Relaxed structures from a DFT study of the etch step (*N)2SiF2 + HF(g) + H2O(g) → (*N)SiF3 + *NH + H2O(g) (HF breaking the Si-N back bond, with H2O as the proton's relay; once the site has reacted with 1 HF) on amorphous Si3N4 with 4.3 F and 4.3 NH per nm²

They can include metastable forms, forms that only their symmetry keeps from distorting, and reference structures, such as a clean host or a free molecule. Many lattices were held, and may come from another functional. Learned potentials proposed many of the starting structures, and made any amorphous part.

A slab (7 F, 22 H, 41 N, 1 O and 31 Si atoms), relaxed in r2SCAN+rVV10 with the first 39 atoms held:
102
Lattice="10.7284 0 0 0.5929 10.8538 0 0 0 25" pbc="T T F"
H 2.188 4.547 6
H 5.754 2.33 6.18
H 10.494 4.261 6.169
H 3.997 7.335 6.398
H 6.981 8.052 6.418
H 3.483 2.948 6.589
H 6.258 10.457 6.727
H 5.228 4.859 6.786
Si 1.007 4.577 6.898
H 1.956 8.568 7.009
H 10.335 1.802 7.179
N 3.734 6.919 7.282
Si 5.192 1.868 7.478
N 3.711 2.662 7.536
N 8.811 6.255 7.483
H 2.967 10.382 7.474
N 5.474 0.144 7.553
H 8.732 0.884 7.606
H 11.187 8.916 7.608
N 0.959 6.191 7.706
Si 7.428 7.49 7.714
N 8.138 0.096 7.828
Si 4.791 5.75 7.882
Si 2.231 7.385 7.867
N 10.335 8.554 8.019
N 1.193 3.546 8.275
Si 10.277 6.88 8.401
N 3.258 10.443 8.433
Si 10.619 2.415 8.501
N 6.178 6.616 8.522
Si 6.697 0.455 8.707
N 6.376 2.136 8.839
Si 2.889 3.427 8.774
Si 9.291 9.658 8.783
Si 8.696 4.95 8.914
N 7.897 8.588 8.904
N 9.094 3.269 8.985
N 3.942 4.813 9.137
N 2.371 7.853 9.543
Si 2.251 0.796 9.639
N 0.532 1.156 9.589
Si 3.487 9.253 9.634
Si 7.462 3.057 9.799
N 9.804 5.966 9.795
N 7.266 4.754 9.852
N 3.07 2.268 9.999
N 4.997 8.647 10.02
Si 6.662 8.913 10.045
Si 6.436 6.203 10.205
N 9.662 10.429 10.301
N 7.12 10.531 10.353
Si 3.932 5.076 10.835
N 3.416 10.553 10.845
Si 10.471 0.304 10.897
Si 1.989 7.044 11.127
N 7.1 7.566 11.065
N 5.023 6.28 11.227
N 2.306 5.304 11.322
N 7.68 2.569 11.42
Si 10.07 5.781 11.461
Si 8.446 10.319 11.53
Si 3.663 2.443 11.618
N 4.67 3.786 11.627
Si 4.719 7.92 11.614
N 0.402 7.113 11.74
N 0.997 9.829 11.735
N 10.508 4.119 11.817
N 4.811 1.264 12.108
N 3.063 8.011 12.132
Si 4.559 10.663 12.144
N 10.06 1.378 12.158
Si 9.289 2.882 12.2
Si 1.439 4.118 12.38
N 9.004 8.872 12.419
Si 6.46 1.779 12.464
N 8.753 6.03 12.535
Si 7.964 7.517 12.511
Si 10.696 8.617 12.482
N 5.397 9.221 12.548
N 2.27 2.599 12.615
H 4.973 4.071 12.556
N 7.294 0.358 12.865
Si 2.215 9.397 12.858
H 10.398 1.102 13.071
H 8.725 5.448 13.363
H 5.616 9.11 13.534
N 3.289 10.733 13.461
F 6.285 2.725 13.732
F 8.875 3.191 13.71
H 7.709 0.184 13.769
F 1.406 4.846 13.806
F 7.077 7.55 13.842
N 0.971 8.803 13.907
Si 2.19 1.634 14.195
H 3.761 10.378 14.318
F 0.688 2.195 14.436
H 1.105 8.073 14.596
F 3.549 2.279 14.763
F 2 0.755 15.613
O 4.76 10.021 15.821
H 5.618 10.393 16.05
H 4.11 10.634 16.206

A slab (7 F, 22 H, 41 N, 1 O and 31 Si atoms), relaxed in r2SCAN+rVV10 with the first 39 atoms held:
102
Lattice="10.7284 0 0 0.5929 10.8538 0 0 0 25" pbc="T T F"
H 2.188 4.547 6
H 5.754 2.33 6.18
H 10.494 4.261 6.169
H 3.997 7.335 6.398
H 6.981 8.052 6.418
H 3.483 2.948 6.589
H 6.258 10.457 6.727
H 5.228 4.859 6.786
Si 1.007 4.577 6.898
H 1.956 8.568 7.009
H 10.335 1.802 7.179
N 3.734 6.919 7.282
Si 5.192 1.868 7.478
N 3.711 2.662 7.536
N 8.811 6.255 7.483
H 2.967 10.382 7.474
N 5.474 0.144 7.553
H 8.732 0.884 7.606
H 11.187 8.916 7.608
N 0.959 6.191 7.706
Si 7.428 7.49 7.714
N 8.138 0.096 7.828
Si 4.791 5.75 7.882
Si 2.231 7.385 7.867
N 10.335 8.554 8.019
N 1.193 3.546 8.275
Si 10.277 6.88 8.401
N 3.258 10.443 8.433
Si 10.619 2.415 8.501
N 6.178 6.616 8.522
Si 6.697 0.455 8.707
N 6.376 2.136 8.839
Si 2.889 3.427 8.774
Si 9.291 9.658 8.783
Si 8.696 4.95 8.914
N 7.897 8.588 8.904
N 9.094 3.269 8.985
N 3.942 4.813 9.137
N 2.371 7.853 9.543
N 0.53 1.144 9.59
Si 3.493 9.26 9.642
Si 2.247 0.788 9.66
Si 7.471 3.048 9.802
N 9.795 5.967 9.782
N 7.271 4.743 9.86
N 4.994 8.629 10.004
N 3.015 2.296 10.064
Si 6.659 8.91 10.053
Si 6.447 6.198 10.199
N 9.674 10.437 10.316
N 7.123 10.532 10.342
Si 3.958 5.085 10.822
Si 10.508 0.276 10.925
N 3.417 10.552 10.861
N 7.134 7.544 11.036
Si 1.979 7.07 11.094
N 5.045 6.278 11.233
N 2.322 5.344 11.277
N 7.71 2.526 11.419
Si 10.038 5.788 11.437
Si 8.448 10.32 11.524
Si 3.698 2.466 11.647
N 4.74 3.78 11.565
Si 4.707 7.918 11.607
N 11.115 7.098 11.708
N 10.51 4.123 11.76
N 0.986 9.782 11.773
N 3.055 7.964 12.125
N 4.768 1.251 12.2
N 10.215 1.411 12.178
Si 9.332 2.854 12.189
Si 1.415 4.283 12.317
Si 4.487 10.626 12.252
N 8.974 8.863 12.425
Si 6.467 1.754 12.472
H 5.107 4.09 12.462
N 8.745 6.018 12.535
Si 7.943 7.502 12.505
Si 10.667 8.585 12.486
N 5.465 9.205 12.49
N 2.41 2.92 12.773
N 7.399 0.407 12.88
Si 2.197 9.307 12.92
H 10.336 1.01 13.102
H 8.734 5.437 13.364
H 5.653 9.103 13.486
N 3.265 10.508 13.486
F 6.278 2.747 13.714
F 8.952 3.182 13.706
F 1.237 5.013 13.748
H 7.803 10.722 13.719
F 7.059 7.507 13.841
N 0.923 8.684 13.926
Si 2.663 2.861 14.457
H 1.044 7.894 14.548
H 3.549 10.476 14.458
F 3.673 1.733 14.933
F 3.352 4.156 15.038
F 1.326 2.594 15.239
O 6.142 10.454 15.212
H 5.226 0.494 15.386
H 6.471 10.129 16.056

A slab (7 F, 22 H, 41 N, 1 O and 31 Si atoms), relaxed in r2SCAN+rVV10 with the first 39 atoms held:
102
Lattice="10.7284 0 0 0.5929 10.8538 0 0 0 25" pbc="T T F"
H 2.188 4.547 6
H 5.754 2.33 6.18
H 10.494 4.261 6.169
H 3.997 7.335 6.398
H 6.981 8.052 6.418
H 3.483 2.948 6.589
H 6.258 10.457 6.727
H 5.228 4.859 6.786
Si 1.007 4.577 6.898
H 1.956 8.568 7.009
H 10.335 1.802 7.179
N 3.734 6.919 7.282
Si 5.192 1.868 7.478
N 3.711 2.662 7.536
N 8.811 6.255 7.483
H 2.967 10.382 7.474
N 5.474 0.144 7.553
H 8.732 0.884 7.606
H 11.187 8.916 7.608
N 0.959 6.191 7.706
Si 7.428 7.49 7.714
N 8.138 0.096 7.828
Si 4.791 5.75 7.882
Si 2.231 7.385 7.867
N 10.335 8.554 8.019
N 1.193 3.546 8.275
Si 10.277 6.88 8.401
N 3.258 10.443 8.433
Si 10.619 2.415 8.501
N 6.178 6.616 8.522
Si 6.697 0.455 8.707
N 6.376 2.136 8.839
Si 2.889 3.427 8.774
Si 9.291 9.658 8.783
Si 8.696 4.95 8.914
N 7.897 8.588 8.904
N 9.094 3.269 8.985
N 3.942 4.813 9.137
N 2.371 7.853 9.543
Si 2.258 0.787 9.641
N 0.539 1.161 9.595
Si 3.497 9.257 9.639
Si 7.462 3.056 9.804
N 9.807 5.964 9.792
N 7.268 4.753 9.858
N 3.071 2.269 10.001
N 5 8.638 10.026
Si 6.661 8.908 10.049
Si 6.433 6.207 10.208
N 9.667 10.442 10.305
N 7.12 10.529 10.349
Si 3.939 5.088 10.833
N 3.444 10.557 10.83
Si 10.495 0.292 10.905
Si 1.984 7.078 11.133
N 7.115 7.558 11.056
N 5.021 6.292 11.232
N 2.315 5.323 11.338
N 7.686 2.554 11.428
Si 10.06 5.79 11.456
Si 8.447 10.321 11.522
Si 3.705 2.44 11.589
N 4.69 3.79 11.609
Si 4.698 7.933 11.631
N 0.988 9.807 11.747
N 10.515 4.125 11.815
N 0.396 7.108 11.753
N 3.045 8.031 12.142
N 4.795 1.254 12.166
N 10.169 1.41 12.164
Si 9.31 2.867 12.197
Si 4.504 10.646 12.22
Si 1.44 4.155 12.349
N 8.984 8.873 12.423
Si 6.467 1.774 12.488
H 4.949 4.098 12.546
N 8.747 6.023 12.532
Si 7.95 7.511 12.514
Si 10.684 8.616 12.496
N 2.304 2.658 12.62
N 5.398 9.213 12.577
N 7.399 0.415 12.874
Si 2.203 9.419 12.928
H 10.114 0.951 13.068
H 8.73 5.45 13.367
N 3.225 10.74 13.441
H 5.415 9.031 13.581
F 6.271 2.741 13.746
F 8.92 3.165 13.717
F 1.409 4.806 13.836
F 7.075 7.515 13.848
H 7.97 10.775 13.755
Si 2.222 1.487 13.903
N 0.931 8.806 13.932
H 3.194 4.931 14.485
O 4.137 5.163 14.467
F 0.82 1.548 14.634
H 1.06 8.11 14.655
H 4.258 6.727 14.8
F 4.252 7.675 14.948
F 3.268 1.969 15.001
H 4.574 4.534 15.054

A slab (7 F, 22 H, 41 N, 1 O and 31 Si atoms), relaxed in r2SCAN+rVV10 with the first 39 atoms held:
102
Lattice="10.7284 0 0 0.5929 10.8538 0 0 0 25" pbc="T T F"
H 2.188 4.547 6
H 5.754 2.33 6.18
H 10.494 4.261 6.169
H 3.997 7.335 6.398
H 6.981 8.052 6.418
H 3.483 2.948 6.589
H 6.258 10.457 6.727
H 5.228 4.859 6.786
Si 1.007 4.577 6.898
H 1.956 8.568 7.009
H 10.335 1.802 7.179
N 3.734 6.919 7.282
Si 5.192 1.868 7.478
N 3.711 2.662 7.536
N 8.811 6.255 7.483
H 2.967 10.382 7.474
N 5.474 0.144 7.553
H 8.732 0.884 7.606
H 11.187 8.916 7.608
N 0.959 6.191 7.706
Si 7.428 7.49 7.714
N 8.138 0.096 7.828
Si 4.791 5.75 7.882
Si 2.231 7.385 7.867
N 10.335 8.554 8.019
N 1.193 3.546 8.275
Si 10.277 6.88 8.401
N 3.258 10.443 8.433
Si 10.619 2.415 8.501
N 6.178 6.616 8.522
Si 6.697 0.455 8.707
N 6.376 2.136 8.839
Si 2.889 3.427 8.774
Si 9.291 9.658 8.783
Si 8.696 4.95 8.914
N 7.897 8.588 8.904
N 9.094 3.269 8.985
N 3.942 4.813 9.137
N 2.371 7.853 9.543
Si 2.259 0.789 9.639
N 0.54 1.161 9.596
Si 3.497 9.256 9.635
Si 7.465 3.053 9.804
N 9.804 5.966 9.792
N 7.268 4.75 9.86
N 3.069 2.272 10.006
N 4.999 8.632 10.019
Si 6.66 8.908 10.048
Si 6.435 6.205 10.207
N 9.671 10.441 10.305
N 7.121 10.529 10.346
Si 3.937 5.092 10.833
N 3.447 10.556 10.823
Si 10.501 0.289 10.908
Si 1.986 7.078 11.137
N 7.116 7.557 11.054
N 5.025 6.29 11.236
N 2.318 5.327 11.34
N 7.691 2.545 11.427
Si 10.062 5.786 11.455
Si 8.449 10.319 11.518
Si 3.704 2.446 11.595
N 4.691 3.793 11.605
Si 4.7 7.933 11.627
N 10.519 4.121 11.801
N 0.396 7.106 11.75
N 0.992 9.802 11.751
N 3.051 8.031 12.148
N 4.794 1.258 12.169
N 10.178 1.407 12.169
Si 9.319 2.868 12.194
Si 4.501 10.652 12.209
Si 1.439 4.177 12.375
N 8.986 8.87 12.419
Si 6.473 1.766 12.485
H 5.023 4.076 12.523
N 8.748 6.02 12.534
Si 7.955 7.508 12.509
Si 10.686 8.612 12.497
N 5.408 9.225 12.55
N 2.311 2.675 12.634
N 7.404 0.409 12.877
Si 2.204 9.412 12.938
H 10.074 0.935 13.062
H 8.738 5.45 13.371
N 3.216 10.751 13.424
H 5.522 9.084 13.55
F 6.273 2.733 13.74
F 8.924 3.165 13.713
H 7.88 10.729 13.728
F 1.355 4.824 13.835
F 7.072 7.532 13.843
Si 2.201 1.492 13.883
N 0.93 8.798 13.936
F 0.819 1.562 14.645
H 1.071 8.093 14.648
F 3.275 1.889 15.013
F 3.934 8.523 15.27
H 4.434 0.525 15.45
H 4.463 9.3 15.441
O 5.513 10.538 15.511
H 6.041 10.589 16.314

A slab (7 F, 22 H, 41 N, 1 O and 31 Si atoms), relaxed in r2SCAN+rVV10 with the first 39 atoms held:
102
Lattice="10.7284 0 0 0.5929 10.8538 0 0 0 25" pbc="T T F"
H 2.188 4.547 6
H 5.754 2.33 6.18
H 10.494 4.261 6.169
H 3.997 7.335 6.398
H 6.981 8.052 6.418
H 3.483 2.948 6.589
H 6.258 10.457 6.727
H 5.228 4.859 6.786
Si 1.007 4.577 6.898
H 1.956 8.568 7.009
H 10.335 1.802 7.179
N 3.734 6.919 7.282
Si 5.192 1.868 7.478
N 3.711 2.662 7.536
N 8.811 6.255 7.483
H 2.967 10.382 7.474
N 5.474 0.144 7.553
H 8.732 0.884 7.606
H 11.187 8.916 7.608
N 0.959 6.191 7.706
Si 7.428 7.49 7.714
N 8.138 0.096 7.828
Si 4.791 5.75 7.882
Si 2.231 7.385 7.867
N 10.335 8.554 8.019
N 1.193 3.546 8.275
Si 10.277 6.88 8.401
N 3.258 10.443 8.433
Si 10.619 2.415 8.501
N 6.178 6.616 8.522
Si 6.697 0.455 8.707
N 6.376 2.136 8.839
Si 2.889 3.427 8.774
Si 9.291 9.658 8.783
Si 8.696 4.95 8.914
N 7.897 8.588 8.904
N 9.094 3.269 8.985
N 3.942 4.813 9.137
N 2.371 7.853 9.543
Si 2.259 0.789 9.639
N 0.54 1.161 9.597
Si 3.496 9.256 9.636
Si 7.465 3.053 9.804
N 9.804 5.965 9.792
N 7.268 4.751 9.86
N 3.069 2.273 10.007
N 4.998 8.633 10.019
Si 6.659 8.909 10.048
Si 6.435 6.205 10.206
N 9.672 10.441 10.305
N 7.121 10.529 10.347
Si 3.938 5.092 10.833
N 3.447 10.557 10.822
Si 10.502 0.287 10.908
Si 1.986 7.078 11.136
N 7.115 7.557 11.055
N 5.025 6.29 11.237
N 2.318 5.327 11.341
N 7.692 2.546 11.426
Si 10.063 5.785 11.455
Si 8.45 10.318 11.517
Si 3.704 2.446 11.596
N 4.693 3.793 11.604
Si 4.7 7.933 11.628
N 0.396 7.106 11.75
N 10.52 4.122 11.805
N 0.993 9.802 11.753
N 3.051 8.031 12.146
N 4.794 1.258 12.17
N 10.179 1.407 12.169
Si 9.321 2.868 12.194
Si 4.499 10.652 12.208
Si 1.441 4.18 12.378
N 8.985 8.87 12.419
Si 6.473 1.765 12.484
H 5.024 4.077 12.523
N 8.748 6.02 12.534
Si 7.955 7.508 12.509
Si 10.685 8.612 12.496
N 5.407 9.226 12.549
N 2.313 2.678 12.637
N 7.404 0.407 12.876
Si 2.204 9.407 12.943
H 10.076 0.934 13.062
H 8.738 5.45 13.37
N 3.214 10.75 13.423
H 5.54 9.093 13.549
F 6.275 2.731 13.74
F 8.924 3.164 13.713
H 7.907 10.736 13.735
F 1.362 4.83 13.837
F 7.072 7.532 13.844
Si 2.202 1.491 13.883
N 0.924 8.798 13.937
F 0.82 1.564 14.647
H 1.067 8.093 14.648
F 3.279 1.874 15.015
F 3.763 8.445 15.205
H 4.318 9.197 15.41
H 4.349 0.404 15.483
O 5.392 10.399 15.562
H 5.881 10.424 16.392

A slab (7 F, 20 H, 41 N and 31 Si atoms), relaxed in r2SCAN+rVV10 with the first 39 atoms held:
99
Lattice="10.7284 0 0 0.5929 10.8538 0 0 0 25" pbc="T T F"
H 2.188 4.547 6
H 5.754 2.33 6.18
H 10.494 4.261 6.169
H 3.997 7.335 6.398
H 6.981 8.052 6.418
H 3.483 2.948 6.589
H 6.258 10.457 6.727
H 5.228 4.859 6.786
Si 1.007 4.577 6.898
H 1.956 8.568 7.009
H 10.335 1.802 7.179
N 3.734 6.919 7.282
Si 5.192 1.868 7.478
N 3.711 2.662 7.536
N 8.811 6.255 7.483
H 2.967 10.382 7.474
N 5.474 0.144 7.553
H 8.732 0.884 7.606
H 11.187 8.916 7.608
N 0.959 6.191 7.706
Si 7.428 7.49 7.714
N 8.138 0.096 7.828
Si 4.791 5.75 7.882
Si 2.231 7.385 7.867
N 10.335 8.554 8.019
N 1.193 3.546 8.275
Si 10.277 6.88 8.401
N 3.258 10.443 8.433
Si 10.619 2.415 8.501
N 6.178 6.616 8.522
Si 6.697 0.455 8.707
N 6.376 2.136 8.839
Si 2.889 3.427 8.774
Si 9.291 9.658 8.783
Si 8.696 4.95 8.914
N 7.897 8.588 8.904
N 9.094 3.269 8.985
N 3.942 4.813 9.137
N 2.371 7.853 9.543
N 0.53 1.142 9.594
Si 3.491 9.259 9.639
Si 2.247 0.786 9.654
Si 7.465 3.051 9.803
N 9.793 5.971 9.787
N 7.272 4.747 9.858
N 3.043 2.276 10.025
N 4.994 8.63 10
Si 6.658 8.915 10.051
Si 6.446 6.199 10.201
N 9.667 10.428 10.318
N 7.118 10.537 10.352
Si 3.947 5.077 10.826
Si 10.489 0.28 10.925
N 3.42 10.549 10.863
N 7.119 7.556 11.048
Si 1.974 7.057 11.091
N 5.041 6.269 11.231
N 2.307 5.336 11.271
N 7.684 2.538 11.423
Si 10.031 5.796 11.448
Si 8.44 10.315 11.536
Si 3.669 2.452 11.625
N 4.712 3.771 11.582
Si 4.713 7.909 11.595
N 11.115 7.106 11.717
N 10.485 4.139 11.789
N 0.997 9.795 11.777
N 3.062 7.958 12.119
N 4.744 1.253 12.212
N 10.112 1.385 12.183
Si 9.297 2.865 12.195
Si 4.487 10.628 12.249
Si 1.405 4.249 12.32
N 8.984 8.869 12.435
Si 6.437 1.757 12.48
H 5.061 4.067 12.49
N 8.737 6.034 12.543
Si 7.941 7.517 12.515
Si 10.673 8.596 12.491
N 5.436 9.201 12.498
N 2.285 2.796 12.604
N 7.295 0.356 12.875
Si 2.209 9.281 12.902
H 10.645 1.207 13.03
H 8.722 5.448 13.368
H 5.634 9.059 13.484
N 3.293 10.455 13.543
H 2.484 2.751 13.602
F 6.285 2.739 13.727
F 8.922 3.193 13.714
H 7.639 0.124 13.794
F 1.348 4.93 13.774
F 7.047 7.53 13.843
N 0.939 8.698 13.929
H 1.053 7.923 14.57
Si 2.369 0.384 14.98
F 0.942 1.069 14.985
F 3.409 1.551 15.211
F 3.012 10.302 16.24

A slab (7 F, 20 H, 41 N and 31 Si atoms), relaxed in r2SCAN+rVV10 with the first 39 atoms held:
99
Lattice="10.7284 0 0 0.5929 10.8538 0 0 0 25" pbc="T T F"
H 2.188 4.547 6
H 5.754 2.33 6.18
H 10.494 4.261 6.169
H 3.997 7.335 6.398
H 6.981 8.052 6.418
H 3.483 2.948 6.589
H 6.258 10.457 6.727
H 5.228 4.859 6.786
Si 1.007 4.577 6.898
H 1.956 8.568 7.009
H 10.335 1.802 7.179
N 3.734 6.919 7.282
Si 5.192 1.868 7.478
N 3.711 2.662 7.536
N 8.811 6.255 7.483
H 2.967 10.382 7.474
N 5.474 0.144 7.553
H 8.732 0.884 7.606
H 11.187 8.916 7.608
N 0.959 6.191 7.706
Si 7.428 7.49 7.714
N 8.138 0.096 7.828
Si 4.791 5.75 7.882
Si 2.231 7.385 7.867
N 10.335 8.554 8.019
N 1.193 3.546 8.275
Si 10.277 6.88 8.401
N 3.258 10.443 8.433
Si 10.619 2.415 8.501
N 6.178 6.616 8.522
Si 6.697 0.455 8.707
N 6.376 2.136 8.839
Si 2.889 3.427 8.774
Si 9.291 9.658 8.783
Si 8.696 4.95 8.914
N 7.897 8.588 8.904
N 9.094 3.269 8.985
N 3.942 4.813 9.137
N 2.371 7.853 9.543
N 0.527 1.138 9.587
Si 3.493 9.259 9.641
Si 2.245 0.786 9.659
Si 7.47 3.049 9.801
N 9.795 5.966 9.782
N 7.271 4.744 9.859
N 4.996 8.63 10.002
N 3.011 2.295 10.061
Si 6.66 8.911 10.055
Si 6.448 6.199 10.199
N 9.672 10.429 10.317
N 7.125 10.534 10.348
Si 3.957 5.085 10.822
Si 10.502 0.269 10.923
N 3.418 10.549 10.86
N 7.136 7.546 11.038
Si 1.978 7.067 11.092
N 5.046 6.278 11.232
N 2.321 5.342 11.272
N 7.705 2.525 11.416
Si 10.037 5.786 11.439
Si 8.447 10.309 11.531
Si 3.69 2.468 11.645
N 4.735 3.781 11.568
Si 4.704 7.916 11.601
N 0.387 7.096 11.707
N 10.506 4.12 11.764
N 0.991 9.779 11.771
N 3.056 7.962 12.125
N 4.764 1.253 12.189
N 10.176 1.393 12.178
Si 9.32 2.852 12.19
Si 1.413 4.283 12.317
Si 4.484 10.63 12.251
N 8.982 8.861 12.432
Si 6.455 1.754 12.472
H 5.096 4.089 12.468
N 8.745 6.018 12.538
Si 7.946 7.503 12.508
Si 10.673 8.583 12.487
N 5.459 9.205 12.489
N 2.398 2.912 12.767
N 7.346 0.376 12.871
Si 2.199 9.303 12.922
H 10.557 1.116 13.076
H 8.737 5.438 13.369
H 5.648 9.058 13.476
N 3.262 10.508 13.481
F 6.288 2.747 13.711
F 8.943 3.181 13.707
F 1.243 5.026 13.741
H 7.514 0.011 13.795
F 7.054 7.515 13.838
N 0.926 8.684 13.927
Si 2.684 2.872 14.453
H 3.49 10.56 14.465
H 1.044 7.899 14.556
F 3.661 1.724 14.92
F 3.402 4.173 14.979
F 1.339 2.655 15.24
